Relaxed surfaces of Ag3BO3 (R32)

Miller indices refer to the conventional cell with roughly a = 9.9 Å, c = 3.4 Å. A slab's termination, or an adsorbate's site, needn't be the most stable one. Unless it was free, the lattice is the bulk crystal's, which may come from another functional.

A (10-11) slab (18 Ag, 6 B and 18 O atoms), relaxed in r2SCAN with the first 18 atoms held:
42
Lattice="5.9109 0 0 -0.5751 10.5491 0 0 0 23.4664" pbc="T T F"
Ag 2.093 1.515 10.199
Ag 4.761 6.79 10.199
Ag 0.572 3.99 10.269
Ag 3.239 9.264 10.269
O 4.761 3.181 11.324
O 1.518 8.456 11.324
O 3.591 1.152 11.733
B 4.761 1.871 11.733
Ag 3.039 4.446 11.733
O 0.348 6.426 11.733
B 1.518 7.145 11.733
Ag -0.204 9.721 11.733
O 0.019 1.279 12.142
O 2.687 6.554 12.142
Ag 1.518 2.451 13.198
Ag 4.185 7.725 13.198
Ag -0.004 4.925 13.268
Ag 2.664 10.2 13.268
Ag 0.005 6.201 7.692
O 1.997 6.884 7.723
Ag 4.053 8.282 7.825
O 3.998 5.743 8.303
B 2.619 5.766 8.25
Ag 0.949 8.721 8.55
O 3.88 10.321 8.497
B 5.525 0.645 8.739
Ag 3.636 3.191 8.731
O 1.956 4.649 8.676
O 5.335 1.984 8.784
O 0.884 0.136 8.975
O -0.309 9.046 14.297
O 2.101 8.739 14.602
Ag 5.474 0.493 14.803
B 0.808 8.453 14.863
O 2.56 2.505 15.039
B 3.735 3.174 15.197
O 3.691 4.586 15.213
O 4.912 2.515 15.347
Ag 2.173 6.054 15.323
Ag 0.788 3.7 15.643
Ag 5.088 6.025 15.603
O 0.63 7.41 15.805

A (10-11) slab (18 Ag, 6 B and 18 O atoms), relaxed in r2SCAN with the first 24 atoms held:
42
Lattice="5.9109 0 0 -0.5751 10.5491 0 0 0 23.4664" pbc="T T F"
Ag 0.005 6.201 6.442
O 1.997 6.884 6.473
Ag 4.053 8.282 6.575
B 2.619 5.766 7
O 3.998 5.743 7.053
O 3.88 10.321 7.247
Ag 0.949 8.721 7.3
O 1.956 4.649 7.426
B 5.525 0.645 7.489
O 5.335 1.984 7.534
Ag 3.636 3.191 7.481
O 0.884 0.136 7.725
Ag 2.093 1.515 8.949
Ag 4.761 6.79 8.949
Ag 0.572 3.99 9.019
Ag 3.239 9.264 9.019
O 4.761 3.181 10.074
O 1.518 8.456 10.074
O 3.591 1.152 10.483
B 4.761 1.871 10.483
Ag 3.039 4.446 10.483
O 0.348 6.426 10.483
B 1.518 7.145 10.483
Ag -0.204 9.721 10.483
O 0.031 1.27 10.817
O 2.707 6.549 10.881
Ag 0.374 4.59 11.743
Ag 4.083 7.822 12.018
Ag 2.559 10.286 11.954
Ag 1.485 2.055 12.063
O -0.353 9.023 13.086
O 2.068 8.845 13.322
B 0.81 8.414 13.534
O 3.734 4.428 13.601
Ag 5.411 0.402 13.654
O 2.581 2.352 13.803
Ag 2.224 5.89 13.773
B 3.753 3.047 13.867
Ag 5.144 5.862 13.971
O 4.907 2.412 14.187
Ag 0.81 3.585 14.343
O 0.696 7.226 14.284

A (10-11) slab (18 Ag, 6 B and 18 O atoms), relaxed in r2SCAN with the first 24 atoms held:
42
Lattice="5.9109 0 0 -0.5751 10.5491 0 0 0 23.4664" pbc="T T F"
O 0.63 7.41 6.411
Ag 0.788 3.7 6.573
Ag 5.088 6.025 6.613
O 4.912 2.515 6.869
Ag 2.173 6.054 6.893
B 3.735 3.174 7.019
O 3.691 4.586 7.004
O 2.56 2.505 7.178
Ag 5.474 0.493 7.413
B 0.808 8.453 7.354
O 2.101 8.739 7.614
O -0.309 9.046 7.919
Ag -0.004 4.925 8.949
Ag 2.664 10.2 8.949
Ag 1.518 2.451 9.019
Ag 4.185 7.725 9.019
O 0.019 1.279 10.074
O 2.687 6.554 10.074
O 3.591 1.152 10.483
B 4.761 1.871 10.483
Ag 3.039 4.446 10.483
O 0.348 6.426 10.483
B 1.518 7.145 10.483
Ag -0.204 9.721 10.483
O 4.79 3.247 10.655
O 1.498 8.433 10.956
Ag 4.661 7.215 11.767
Ag 3.077 9.52 11.889
Ag 1.995 1.272 12.001
Ag 0.549 3.765 12.048
O 5.174 2.001 13.247
O 0.758 0.174 13.377
Ag 3.462 3.174 13.37
B 5.384 0.678 13.481
O 1.844 4.588 13.616
O 3.828 5.867 13.563
Ag 0.835 8.74 13.697
O 3.742 10.381 13.772
B 2.489 5.775 13.851
Ag -0.164 6.169 14.248
Ag 3.888 8.288 14.246
O 1.831 6.859 14.403

A (10-11) slab with H added as an adsorbate (36 Ag, 12 B, 1 H and 36 O atoms), relaxed in r2SCAN with the first 48 atoms held:
85
Lattice="5.3357 10.5491 0 -11.8217 0 0 0 0 23.4664" pbc="T T F"
O -5.281 7.41 6.411
O 0.63 7.41 6.411
Ag -5.123 3.7 6.573
Ag 0.788 3.7 6.573
Ag -6.734 6.025 6.613
Ag -0.823 6.025 6.613
O -6.91 2.515 6.869
O -0.999 2.515 6.869
Ag -3.738 6.054 6.893
Ag 2.173 6.054 6.893
B -8.087 3.174 7.019
B -2.176 3.174 7.019
O -8.13 4.586 7.004
O -2.22 4.586 7.004
O -9.262 2.505 7.178
O -3.351 2.505 7.178
Ag -6.348 0.493 7.413
Ag -0.437 0.493 7.413
B -5.103 8.453 7.354
B 0.808 8.453 7.354
O -3.81 8.739 7.614
O 2.101 8.739 7.614
O -6.219 9.046 7.919
O -0.309 9.046 7.919
Ag -5.914 4.925 8.949
Ag -0.004 4.925 8.949
Ag -3.247 10.2 8.949
Ag 2.664 10.2 8.949
Ag -10.304 2.451 9.019
Ag -4.393 2.451 9.019
Ag -7.636 7.725 9.019
Ag -1.725 7.725 9.019
O -5.892 1.279 10.074
O 0.019 1.279 10.074
O -3.224 6.554 10.074
O 2.687 6.554 10.074
O -8.231 1.152 10.483
O -2.32 1.152 10.483
B -7.061 1.871 10.483
B -1.15 1.871 10.483
Ag -8.783 4.446 10.483
Ag -2.872 4.446 10.483
O -5.563 6.426 10.483
O 0.348 6.426 10.483
B -4.393 7.145 10.483
B 1.518 7.145 10.483
Ag -6.115 9.721 10.483
Ag -0.204 9.721 10.483
O -7.057 3.242 10.587
O -1.137 3.237 10.722
O -4.434 8.419 10.989
O 1.503 8.434 10.968
Ag -2.755 9.636 11.743
Ag -5.308 3.791 11.829
Ag -7.075 7.26 11.843
Ag -1.273 7.312 11.754
Ag -9.921 1.677 11.864
Ag 0.544 4.218 11.888
Ag 3.1 9.509 11.886
Ag -3.836 1.362 12.068
O 0.009 1.73 13.126
O -6.712 2.155 13.259
O -5.307 10.273 13.295
O -5.206 0.325 13.413
B -0.011 0.384 13.385
Ag -1.613 3.008 13.427
Ag -8.308 3.448 13.356
O 1.983 4.859 13.463
B -6.419 0.907 13.618
Ag 0.548 8.81 13.612
O -4.761 4.776 13.66
Ag -5.006 8.255 13.72
O 4.094 10.343 13.667
O -2.421 4.912 13.78
B -3.649 5.499 13.986
Ag -6.571 5.625 14.13
Ag -0.67 5.92 14.082
B 2.177 6.037 14.128
O -7.424 0.064 14.22
Ag -2.189 8.294 14.185
H -8.283 0.503 14.289
Ag 3.888 8.38 14.286
O 1.122 6.895 14.366
O -3.74 6.754 14.528
O -8.418 6.391 14.667

A (10-11) slab (36 Ag, 12 B and 36 O atoms), relaxed in r2SCAN with the first 48 atoms held:
84
Lattice="5.3357 10.5491 0 -11.8217 0 0 0 0 23.4664" pbc="T T F"
O -5.281 7.41 6.411
O 0.63 7.41 6.411
Ag -5.123 3.7 6.573
Ag 0.788 3.7 6.573
Ag -6.734 6.025 6.613
Ag -0.823 6.025 6.613
O -6.91 2.515 6.869
O -0.999 2.515 6.869
Ag -3.738 6.054 6.893
Ag 2.173 6.054 6.893
B -8.087 3.174 7.019
B -2.176 3.174 7.019
O -8.13 4.586 7.004
O -2.22 4.586 7.004
O -9.262 2.505 7.178
O -3.351 2.505 7.178
Ag -6.348 0.493 7.413
Ag -0.437 0.493 7.413
B -5.103 8.453 7.354
B 0.808 8.453 7.354
O -3.81 8.739 7.614
O 2.101 8.739 7.614
O -6.219 9.046 7.919
O -0.309 9.046 7.919
Ag -5.914 4.925 8.949
Ag -0.004 4.925 8.949
Ag -3.247 10.2 8.949
Ag 2.664 10.2 8.949
Ag -10.304 2.451 9.019
Ag -4.393 2.451 9.019
Ag -7.636 7.725 9.019
Ag -1.725 7.725 9.019
O -5.892 1.279 10.074
O 0.019 1.279 10.074
O -3.224 6.554 10.074
O 2.687 6.554 10.074
O -8.231 1.152 10.483
O -2.32 1.152 10.483
B -7.061 1.871 10.483
B -1.15 1.871 10.483
Ag -8.783 4.446 10.483
Ag -2.872 4.446 10.483
O -5.563 6.426 10.483
O 0.348 6.426 10.483
B -4.393 7.145 10.483
B 1.518 7.145 10.483
Ag -6.115 9.721 10.483
Ag -0.204 9.721 10.483
O -7.046 3.25 10.569
O -1.134 3.231 10.755
O -4.395 8.445 10.896
O 1.495 8.438 10.938
Ag -1.27 7.361 11.761
Ag -9.903 1.499 11.928
Ag -5.297 3.66 11.863
Ag 0.598 4.084 11.895
Ag -7.066 7.217 11.874
Ag 3.062 9.439 11.946
Ag -3 9.535 12.024
Ag -3.744 1.296 12.127
O -5.533 9.939 13.11
O 0.053 1.54 13.207
O -6.575 1.947 13.158
Ag -8.191 3.215 13.345
O -5.025 0.188 13.432
B -0.111 0.195 13.39
O 2.1 4.669 13.41
B -6.333 0.646 13.459
Ag -1.521 2.891 13.478
O -4.712 4.711 13.644
O -2.377 4.825 13.572
Ag 0.703 8.703 13.74
Ag -5.018 8.06 13.814
O -2.031 10.315 13.755
O 3.973 10.259 13.762
B -3.574 5.407 13.927
Ag -0.63 5.795 13.965
Ag -6.538 5.495 14.129
B 2.24 5.853 14.08
O 1.172 6.705 14.27
Ag -2.135 8.235 14.322
Ag 3.823 8.26 14.326
O -3.608 6.634 14.537
O -8.384 6.235 14.662

A (10-11) slab with CO added as an adsorbate (36 Ag, 12 B, 1 C and 37 O atoms), relaxed in r2SCAN with the first 48 atoms held:
86
Lattice="5.3357 10.5491 0 -11.8217 0 0 0 0 23.4664" pbc="T T F"
Ag -5.906 6.201 6.442
Ag 0.005 6.201 6.442
O -3.914 6.884 6.473
O 1.997 6.884 6.473
Ag -1.858 8.282 6.575
Ag 4.053 8.282 6.575
B -3.292 5.766 7
B 2.619 5.766 7
O -7.824 5.743 7.053
O -1.913 5.743 7.053
O -2.031 10.321 7.247
O 3.88 10.321 7.247
Ag -4.962 8.721 7.3
Ag 0.949 8.721 7.3
O -3.955 4.649 7.426
O 1.956 4.649 7.426
B -6.296 0.645 7.489
B -0.386 0.645 7.489
O -6.486 1.984 7.534
O -0.575 1.984 7.534
Ag -8.186 3.191 7.481
Ag -2.275 3.191 7.481
O -10.938 0.136 7.725
O -5.027 0.136 7.725
Ag -9.729 1.515 8.949
Ag -3.818 1.515 8.949
Ag -7.061 6.79 8.949
Ag -1.15 6.79 8.949
Ag -5.339 3.99 9.019
Ag 0.572 3.99 9.019
Ag -2.671 9.264 9.019
Ag 3.239 9.264 9.019
O -7.061 3.181 10.074
O -1.15 3.181 10.074
O -4.393 8.456 10.074
O 1.518 8.456 10.074
O -8.231 1.152 10.483
O -2.32 1.152 10.483
B -7.061 1.871 10.483
B -1.15 1.871 10.483
Ag -8.783 4.446 10.483
Ag -2.872 4.446 10.483
O -5.563 6.426 10.483
O 0.348 6.426 10.483
B -4.393 7.145 10.483
B 1.518 7.145 10.483
Ag -6.115 9.721 10.483
Ag -0.204 9.721 10.483
O -5.885 1.268 10.834
O 0.038 1.273 10.806
O -3.2 6.557 10.877
O 2.709 6.55 10.873
Ag -5.588 4.561 11.717
Ag 0.36 4.578 11.753
Ag 2.573 10.271 11.948
Ag -4.336 2.067 11.976
Ag -7.741 7.798 12.024
Ag -1.856 7.883 12.018
Ag -3.416 10.324 11.965
Ag -10.424 2.081 12.158
O -0.368 9.1 13.079
O -6.297 8.944 13.16
O -2.083 4.431 13.336
O -3.869 8.877 13.339
O 2.048 8.882 13.347
O -8.151 4.48 13.533
B -5.097 8.367 13.546
Ag -0.456 0.379 13.608
Ag -6.487 0.462 13.637
Ag -3.677 5.783 13.636
B 0.779 8.477 13.555
O -3.21 2.379 13.75
B -2.036 3.075 13.694
Ag 2.16 5.942 13.739
O -9.461 2.539 13.926
O -0.833 2.477 13.941
B -8.22 3.13 13.896
Ag -6.666 5.82 13.941
Ag -0.778 5.919 13.885
O -7.092 2.44 14.214
Ag -5.137 3.373 14.246
O -5.149 7.134 14.233
O 0.646 7.297 14.313
Ag 0.752 3.617 15
C 0.737 4.754 16.639
O 0.74 5.483 17.503

A (10-11) slab (36 Ag, 12 B and 36 O atoms), relaxed in r2SCAN with the first 48 atoms held:
84
Lattice="5.3357 10.5491 0 -11.8217 0 0 0 0 23.4664" pbc="T T F"
Ag -5.906 6.201 6.442
Ag 0.005 6.201 6.442
O -3.914 6.884 6.473
O 1.997 6.884 6.473
Ag -1.858 8.282 6.575
Ag 4.053 8.282 6.575
B -3.292 5.766 7
B 2.619 5.766 7
O -7.824 5.743 7.053
O -1.913 5.743 7.053
O -2.031 10.321 7.247
O 3.88 10.321 7.247
Ag -4.962 8.721 7.3
Ag 0.949 8.721 7.3
O -3.955 4.649 7.426
O 1.956 4.649 7.426
B -6.296 0.645 7.489
B -0.386 0.645 7.489
O -6.486 1.984 7.534
O -0.575 1.984 7.534
Ag -8.186 3.191 7.481
Ag -2.275 3.191 7.481
O -10.938 0.136 7.725
O -5.027 0.136 7.725
Ag -9.729 1.515 8.949
Ag -3.818 1.515 8.949
Ag -7.061 6.79 8.949
Ag -1.15 6.79 8.949
Ag -5.339 3.99 9.019
Ag 0.572 3.99 9.019
Ag -2.671 9.264 9.019
Ag 3.239 9.264 9.019
O -7.061 3.181 10.074
O -1.15 3.181 10.074
O -4.393 8.456 10.074
O 1.518 8.456 10.074
O -8.231 1.152 10.483
O -2.32 1.152 10.483
B -7.061 1.871 10.483
B -1.15 1.871 10.483
Ag -8.783 4.446 10.483
Ag -2.872 4.446 10.483
O -5.563 6.426 10.483
O 0.348 6.426 10.483
B -4.393 7.145 10.483
B 1.518 7.145 10.483
Ag -6.115 9.721 10.483
Ag -0.204 9.721 10.483
O -5.88 1.269 10.816
O 0.031 1.269 10.817
O -3.204 6.549 10.882
O 2.706 6.549 10.882
Ag -5.539 4.588 11.741
Ag 0.369 4.589 11.74
Ag -7.735 7.822 12.016
Ag -1.826 7.824 12.017
Ag -3.349 10.285 11.955
Ag 2.563 10.284 11.954
Ag -10.333 2.056 12.059
Ag -4.421 2.055 12.057
O -6.259 9.022 13.084
O -0.349 9.026 13.084
O -3.838 8.842 13.321
O 2.072 8.843 13.322
B -5.098 8.412 13.534
B 0.812 8.415 13.533
O -8.086 4.428 13.591
O -2.174 4.427 13.594
Ag -6.407 0.405 13.654
Ag -0.494 0.402 13.652
O -9.238 2.352 13.801
O -3.325 2.35 13.797
Ag -3.685 5.889 13.768
Ag 2.226 5.893 13.766
B -8.066 3.048 13.863
B -2.153 3.046 13.862
Ag -6.675 5.86 13.968
Ag -0.765 5.861 13.968
O -6.912 2.414 14.187
O -0.998 2.412 14.182
Ag -5.096 3.582 14.338
Ag 0.815 3.587 14.338
O -5.212 7.224 14.283
O 0.696 7.226 14.282

A (10-11) slab with S added as an adsorbate (36 Ag, 12 B, 36 O and 1 S atoms), relaxed in r2SCAN with the first 48 atoms held:
85
Lattice="5.3357 10.5491 0 -11.8217 0 0 0 0 23.4664" pbc="T T F"
Ag -5.906 6.201 6.442
Ag 0.005 6.201 6.442
O -3.914 6.884 6.473
O 1.997 6.884 6.473
Ag -1.858 8.282 6.575
Ag 4.053 8.282 6.575
B -3.292 5.766 7
B 2.619 5.766 7
O -7.824 5.743 7.053
O -1.913 5.743 7.053
O -2.031 10.321 7.247
O 3.88 10.321 7.247
Ag -4.962 8.721 7.3
Ag 0.949 8.721 7.3
O -3.955 4.649 7.426
O 1.956 4.649 7.426
B -6.296 0.645 7.489
B -0.386 0.645 7.489
O -6.486 1.984 7.534
O -0.575 1.984 7.534
Ag -8.186 3.191 7.481
Ag -2.275 3.191 7.481
O -10.938 0.136 7.725
O -5.027 0.136 7.725
Ag -9.729 1.515 8.949
Ag -3.818 1.515 8.949
Ag -7.061 6.79 8.949
Ag -1.15 6.79 8.949
Ag -5.339 3.99 9.019
Ag 0.572 3.99 9.019
Ag -2.671 9.264 9.019
Ag 3.239 9.264 9.019
O -7.061 3.181 10.074
O -1.15 3.181 10.074
O -4.393 8.456 10.074
O 1.518 8.456 10.074
O -8.231 1.152 10.483
O -2.32 1.152 10.483
B -7.061 1.871 10.483
B -1.15 1.871 10.483
Ag -8.783 4.446 10.483
Ag -2.872 4.446 10.483
O -5.563 6.426 10.483
O 0.348 6.426 10.483
B -4.393 7.145 10.483
B 1.518 7.145 10.483
Ag -6.115 9.721 10.483
Ag -0.204 9.721 10.483
O 0.026 1.278 10.848
O -3.188 6.552 10.825
O -5.901 1.251 10.871
O 2.709 6.549 10.852
Ag -5.525 4.548 11.745
Ag 0.272 4.619 11.757
Ag -4.284 2.071 11.903
Ag -7.559 7.736 11.904
Ag -10.276 2.159 11.996
Ag -1.94 7.864 12.022
Ag 2.787 10.231 11.977
Ag -3.38 10.362 12.023
O -6.189 8.98 13.11
O -7.88 4.503 13.163
O 2.663 8.765 13.451
Ag -0.347 0.409 13.641
O -1.913 4.542 13.559
Ag 2.428 5.91 13.6
O -3.856 9.171 13.649
O -9.1 2.511 13.716
O -3.173 2.513 13.659
B -5.02 8.493 13.663
O 0.454 9.462 13.738
B -1.969 3.159 13.785
Ag -3.554 5.847 13.765
B -8.007 3.318 13.887
Ag -6.514 5.907 13.91
B 1.439 8.474 13.898
S -1.163 9.081 13.924
Ag -0.556 6.092 14.035
O -0.86 2.451 14.11
Ag -7.209 0.751 14.32
Ag -5.049 3.223 14.292
Ag 0.903 3.698 14.323
O -5.02 7.236 14.292
O 1.116 7.276 14.484
O -7.052 2.905 14.768

A (10-11) slab with S added as an adsorbate (36 Ag, 12 B, 36 O and 1 S atoms), relaxed in r2SCAN with the first 48 atoms held:
85
Lattice="5.3357 10.5491 0 -11.8217 0 0 0 0 23.4664" pbc="T T F"
Ag -5.906 6.201 6.442
Ag 0.005 6.201 6.442
O -3.914 6.884 6.473
O 1.997 6.884 6.473
Ag -1.858 8.282 6.575
Ag 4.053 8.282 6.575
B -3.292 5.766 7
B 2.619 5.766 7
O -7.824 5.743 7.053
O -1.913 5.743 7.053
O -2.031 10.321 7.247
O 3.88 10.321 7.247
Ag -4.962 8.721 7.3
Ag 0.949 8.721 7.3
O -3.955 4.649 7.426
O 1.956 4.649 7.426
B -6.296 0.645 7.489
B -0.386 0.645 7.489
O -6.486 1.984 7.534
O -0.575 1.984 7.534
Ag -8.186 3.191 7.481
Ag -2.275 3.191 7.481
O -10.938 0.136 7.725
O -5.027 0.136 7.725
Ag -9.729 1.515 8.949
Ag -3.818 1.515 8.949
Ag -7.061 6.79 8.949
Ag -1.15 6.79 8.949
Ag -5.339 3.99 9.019
Ag 0.572 3.99 9.019
Ag -2.671 9.264 9.019
Ag 3.239 9.264 9.019
O -7.061 3.181 10.074
O -1.15 3.181 10.074
O -4.393 8.456 10.074
O 1.518 8.456 10.074
O -8.231 1.152 10.483
O -2.32 1.152 10.483
B -7.061 1.871 10.483
B -1.15 1.871 10.483
Ag -8.783 4.446 10.483
Ag -2.872 4.446 10.483
O -5.563 6.426 10.483
O 0.348 6.426 10.483
B -4.393 7.145 10.483
B 1.518 7.145 10.483
Ag -6.115 9.721 10.483
Ag -0.204 9.721 10.483
O -5.889 1.271 10.836
O 0.029 1.266 10.804
O -3.199 6.56 10.891
O 2.707 6.551 10.874
Ag -5.552 4.548 11.726
Ag -10.265 2.264 11.835
Ag 0.172 4.736 11.882
Ag 2.606 10.115 11.896
Ag -4.322 2.044 11.95
Ag -7.636 7.714 11.966
Ag -1.863 7.945 12.049
Ag -3.403 10.364 12.004
O -0.417 9.452 12.943
O 1.849 8.616 13.219
O -6.201 8.815 13.157
O -1.87 4.36 13.358
O -8.054 4.585 13.391
O -3.777 8.903 13.379
Ag -0.339 0.268 13.494
O -9.079 2.434 13.564
Ag -3.462 5.757 13.599
B -4.971 8.31 13.565
B 0.604 8.852 13.64
O -3.148 2.355 13.67
B -1.934 2.976 13.661
Ag -6.555 0.712 13.75
B -8.009 3.252 13.803
O -0.796 2.295 13.931
Ag -6.545 5.851 13.947
Ag 2.231 6.082 13.945
O -4.954 7.079 14.24
Ag -4.942 3.44 14.273
Ag 0.998 3.562 14.306
O -6.934 2.711 14.443
Ag -0.662 5.644 14.534
O 0.168 8.426 14.938
S 0.801 7.07 15.63

A (10-11) slab with O added as an adsorbate (36 Ag, 12 B and 37 O atoms), relaxed in r2SCAN with the first 48 atoms held:
85
Lattice="5.3357 10.5491 0 -11.8217 0 0 0 0 23.4664" pbc="T T F"
Ag -5.906 6.201 6.442
Ag 0.005 6.201 6.442
O -3.914 6.884 6.473
O 1.997 6.884 6.473
Ag -1.858 8.282 6.575
Ag 4.053 8.282 6.575
B -3.292 5.766 7
B 2.619 5.766 7
O -7.824 5.743 7.053
O -1.913 5.743 7.053
O -2.031 10.321 7.247
O 3.88 10.321 7.247
Ag -4.962 8.721 7.3
Ag 0.949 8.721 7.3
O -3.955 4.649 7.426
O 1.956 4.649 7.426
B -6.296 0.645 7.489
B -0.386 0.645 7.489
O -6.486 1.984 7.534
O -0.575 1.984 7.534
Ag -8.186 3.191 7.481
Ag -2.275 3.191 7.481
O -10.938 0.136 7.725
O -5.027 0.136 7.725
Ag -9.729 1.515 8.949
Ag -3.818 1.515 8.949
Ag -7.061 6.79 8.949
Ag -1.15 6.79 8.949
Ag -5.339 3.99 9.019
Ag 0.572 3.99 9.019
Ag -2.671 9.264 9.019
Ag 3.239 9.264 9.019
O -7.061 3.181 10.074
O -1.15 3.181 10.074
O -4.393 8.456 10.074
O 1.518 8.456 10.074
O -8.231 1.152 10.483
O -2.32 1.152 10.483
B -7.061 1.871 10.483
B -1.15 1.871 10.483
Ag -8.783 4.446 10.483
Ag -2.872 4.446 10.483
O -5.563 6.426 10.483
O 0.348 6.426 10.483
B -4.393 7.145 10.483
B 1.518 7.145 10.483
Ag -6.115 9.721 10.483
Ag -0.204 9.721 10.483
O -5.879 1.278 10.833
O 2.715 6.548 10.844
O 0.008 1.252 10.867
O -3.204 6.544 10.861
Ag -5.595 4.613 11.747
Ag 0.383 4.565 11.749
Ag -10.221 2.066 11.922
Ag -1.664 7.729 11.934
Ag 3.959 7.875 12.03
Ag -3.112 10.226 11.963
Ag 2.52 10.35 11.988
Ag -4.415 2.13 12.055
O -0.279 8.99 13.113
O -5.517 9.454 13.219
O -2.105 4.501 13.428
O -3.325 8.766 13.443
O -7.869 4.518 13.531
O 2.114 8.996 13.472
O -6.926 9.14 13.494
B 0.894 8.439 13.591
Ag -6.278 0.403 13.667
O -9.102 2.479 13.661
Ag 2.321 5.827 13.746
Ag -3.57 5.98 13.741
B -4.613 8.506 13.713
O -3.315 2.471 13.799
B -7.906 3.134 13.778
B -2.177 3.208 13.958
Ag -0.654 5.865 13.959
Ag -6.547 6.081 13.961
Ag -1.063 0.561 14.106
O -6.79 2.448 14.117
Ag 0.841 3.296 14.272
O 0.841 7.2 14.262
Ag -5.061 3.749 14.361
O -5.009 7.386 14.395
O -1.132 2.656 14.629

A (10-11) slab with O added as an adsorbate (36 Ag, 12 B and 37 O atoms), relaxed in r2SCAN with the first 48 atoms held:
85
Lattice="5.3357 10.5491 0 -11.8217 0 0 0 0 23.4664" pbc="T T F"
Ag -5.906 6.201 6.442
Ag 0.005 6.201 6.442
O -3.914 6.884 6.473
O 1.997 6.884 6.473
Ag -1.858 8.282 6.575
Ag 4.053 8.282 6.575
B -3.292 5.766 7
B 2.619 5.766 7
O -7.824 5.743 7.053
O -1.913 5.743 7.053
O -2.031 10.321 7.247
O 3.88 10.321 7.247
Ag -4.962 8.721 7.3
Ag 0.949 8.721 7.3
O -3.955 4.649 7.426
O 1.956 4.649 7.426
B -6.296 0.645 7.489
B -0.386 0.645 7.489
O -6.486 1.984 7.534
O -0.575 1.984 7.534
Ag -8.186 3.191 7.481
Ag -2.275 3.191 7.481
O -10.938 0.136 7.725
O -5.027 0.136 7.725
Ag -9.729 1.515 8.949
Ag -3.818 1.515 8.949
Ag -7.061 6.79 8.949
Ag -1.15 6.79 8.949
Ag -5.339 3.99 9.019
Ag 0.572 3.99 9.019
Ag -2.671 9.264 9.019
Ag 3.239 9.264 9.019
O -7.061 3.181 10.074
O -1.15 3.181 10.074
O -4.393 8.456 10.074
O 1.518 8.456 10.074
O -8.231 1.152 10.483
O -2.32 1.152 10.483
B -7.061 1.871 10.483
B -1.15 1.871 10.483
Ag -8.783 4.446 10.483
Ag -2.872 4.446 10.483
O -5.563 6.426 10.483
O 0.348 6.426 10.483
B -4.393 7.145 10.483
B 1.518 7.145 10.483
Ag -6.115 9.721 10.483
Ag -0.204 9.721 10.483
O -5.889 1.272 10.837
O 0.028 1.267 10.812
O -3.2 6.557 10.884
O 2.715 6.552 10.859
Ag -5.544 4.561 11.738
Ag 0.215 4.698 11.846
Ag -4.315 2.057 11.934
Ag -10.25 2.24 11.854
Ag -7.608 7.715 11.93
Ag 2.579 10.085 11.918
Ag -1.89 7.966 12.025
Ag -3.403 10.372 12.013
O -0.433 9.476 12.93
O -6.218 8.844 13.136
O 1.779 8.515 13.205
O -3.795 8.905 13.379
Ag -0.36 0.29 13.503
O -1.861 4.403 13.46
O -8.09 4.566 13.494
O -9.077 2.398 13.603
O -3.144 2.396 13.646
Ag -3.477 5.773 13.643
B -4.995 8.322 13.551
B 0.517 8.736 13.596
B -1.925 3.008 13.701
Ag 2.206 6.195 13.653
Ag -6.542 0.718 13.767
B -8.02 3.229 13.865
O -0.8 2.311 13.968
Ag -6.577 5.844 13.963
O -4.998 7.088 14.218
Ag -4.955 3.435 14.271
Ag 1.023 3.574 14.289
Ag -0.572 5.691 14.439
O -6.934 2.691 14.494
O -0.049 8.139 14.75
O 0.727 7.021 15.268

A (10-11) slab with O2H added as an adsorbate (36 Ag, 12 B, 1 H and 38 O atoms), relaxed in r2SCAN with the first 48 atoms held:
87
Lattice="5.3357 10.5491 0 -11.8217 0 0 0 0 23.4664" pbc="T T F"
Ag -5.906 6.201 6.442
Ag 0.005 6.201 6.442
O -3.914 6.884 6.473
O 1.997 6.884 6.473
Ag -1.858 8.282 6.575
Ag 4.053 8.282 6.575
B -3.292 5.766 7
B 2.619 5.766 7
O -7.824 5.743 7.053
O -1.913 5.743 7.053
O -2.031 10.321 7.247
O 3.88 10.321 7.247
Ag -4.962 8.721 7.3
Ag 0.949 8.721 7.3
O -3.955 4.649 7.426
O 1.956 4.649 7.426
B -6.296 0.645 7.489
B -0.386 0.645 7.489
O -6.486 1.984 7.534
O -0.575 1.984 7.534
Ag -8.186 3.191 7.481
Ag -2.275 3.191 7.481
O -10.938 0.136 7.725
O -5.027 0.136 7.725
Ag -9.729 1.515 8.949
Ag -3.818 1.515 8.949
Ag -7.061 6.79 8.949
Ag -1.15 6.79 8.949
Ag -5.339 3.99 9.019
Ag 0.572 3.99 9.019
Ag -2.671 9.264 9.019
Ag 3.239 9.264 9.019
O -7.061 3.181 10.074
O -1.15 3.181 10.074
O -4.393 8.456 10.074
O 1.518 8.456 10.074
O -8.231 1.152 10.483
O -2.32 1.152 10.483
B -7.061 1.871 10.483
B -1.15 1.871 10.483
Ag -8.783 4.446 10.483
Ag -2.872 4.446 10.483
O -5.563 6.426 10.483
O 0.348 6.426 10.483
B -4.393 7.145 10.483
B 1.518 7.145 10.483
Ag -6.115 9.721 10.483
Ag -0.204 9.721 10.483
O -5.87 1.272 10.793
O 0.028 1.269 10.828
O -3.201 6.553 10.878
O 2.713 6.561 10.869
Ag 0.327 4.556 11.721
Ag -5.615 4.578 11.78
Ag -3.334 10.268 11.945
Ag -10.288 2.046 12.028
Ag -1.813 7.796 12.021
Ag -7.751 7.86 12.032
Ag 2.511 10.314 11.959
Ag -4.484 2.09 12.126
O -6.26 9.104 13.067
O -8.009 4.415 13.179
O -0.372 8.943 13.162
O -3.852 8.871 13.34
O 2.058 8.868 13.328
O -2.22 4.475 13.535
B 0.828 8.362 13.543
Ag -6.365 0.384 13.572
Ag -0.561 0.451 13.643
B -7.956 3.074 13.607
Ag 2.248 5.782 13.587
B -5.124 8.482 13.566
Ag -3.746 5.959 13.692
O -9.133 2.387 13.753
O -6.755 2.47 13.815
O -3.477 2.488 13.903
B -2.255 3.118 13.876
Ag -0.75 5.827 13.949
Ag -6.744 5.925 13.908
O -1.117 2.443 14.17
O 0.78 7.128 14.221
Ag 0.806 3.453 14.289
O -5.271 7.323 14.341
Ag -4.999 3.682 14.817
O -6.087 4.951 16.066
H -5.179 6.599 16.092
O -5.134 5.801 16.665
